Relaxed point defects in SnO2 (Pa-3)

Each is one defect in a periodic cell, named by the atoms that it adds and removes. Nearby atoms may have rearranged, and its site needn't be the most stable one. Unless it was free, the lattice is the bulk crystal's, which may come from another functional.

One interstitial Sn atom (O64Sn33, charge +5, atomic moments summing to 0.9 μB), loosely relaxed in r2SCAN:
97
Lattice="10.2015 0 0 0 10.2015 0 0 0 10.2015" pbc="T T T"
Sn 5.119 5.158 0.05
Sn 0.168 5.354 0.025
Sn 5.137 10.068 0.011
Sn 7.405 2.595 0.082
Sn 7.525 7.575 0.115
O 3.417 4.221 0.733
O 9.424 7.078 0.74
O 8.459 4.501 0.752
O 4.311 6.832 0.84
O 3.33 9.359 0.784
O 8.212 9.371 0.906
O 4.346 1.513 1.023
O 9.117 2.005 1.09
O 0.745 4.148 1.63
O 1.627 6.676 1.552
O 1.571 1.713 1.7
O 6.019 4.135 1.66
O 0.73 9.325 1.672
O 6.788 1.663 1.823
O 6.782 6.761 1.818
O 5.847 9.318 1.789
Sn 2.517 0.002 2.49
Sn 2.531 5.017 2.487
Sn 0.025 7.619 2.636
Sn 5.052 7.63 2.605
Sn 5.112 2.47 2.675
Sn 7.589 5.076 2.66
Sn 7.558 10.142 2.67
Sn 10.188 2.487 2.841
O 3.316 3.292 3.293
O 4.313 5.834 3.296
O 9.394 5.867 3.287
O 3.286 8.423 3.286
O 4.201 0.774 3.441
O 8.455 8.43 3.427
O 9.289 0.775 3.461
O 8.45 3.392 3.451
O 1.629 0.894 4.19
O 1.725 5.984 4.15
O 6.766 0.809 4.35
O 5.924 3.384 4.312
O 5.883 8.444 4.325
O 0.82 8.487 4.305
O 0.833 3.421 4.367
O 6.892 5.884 4.409
Sn 0.043 5.188 5.037
Sn 2.576 7.671 5.041
Sn 2.574 2.541 5.092
Sn 7.627 2.524 5.116
Sn 5.106 5.128 5.069
Sn 7.617 7.677 5.148
Sn 0.002 10.178 5.134
Sn 5.059 10.171 5.12
O 3.396 4.323 5.79
O 4.267 1.711 5.917
O 4.294 6.838 5.902
O 9.365 6.826 5.865
O 3.313 9.419 5.879
O 9.3 1.631 5.983
O 8.483 9.34 6.032
O 8.662 4.15 6.06
O 0.919 4.476 6.737
O 1.65 1.792 6.792
O 6.003 4.353 6.802
O 1.797 6.931 6.766
O 6.875 1.745 6.858
O 5.899 9.437 6.877
O 0.783 9.458 6.884
O 6.925 6.911 6.969
Sn 10.086 2.865 7.351
Sn 5.178 2.626 7.469
Sn 2.667 5.227 7.518
Sn 0.029 7.637 7.515
Sn 2.552 0.069 7.604
Sn 5.109 7.689 7.596
Sn 7.637 0.022 7.682
Sn 7.715 5.127 7.659
O 3.4 3.44 8.156
O 4.325 0.986 8.543
O 8.347 3.321 8.538
O 4.391 5.974 8.473
O 9.438 5.968 8.458
O 3.489 8.606 8.467
O 8.606 8.571 8.636
O 9.594 0.872 8.849
O 0.752 3.587 9.137
O 1.022 8.366 9.197
O 1.894 5.909 9.297
O 6.854 0.787 9.42
O 2.021 0.994 9.42
O 5.642 3.279 9.431
O 5.952 8.38 9.373
O 6.982 5.728 9.542
Sn 3.383 2.492 9.865
Sn 2.674 7.62 10.134
Sn 9.887 9.436 10.105
Sn 0.507 1.997 10.192
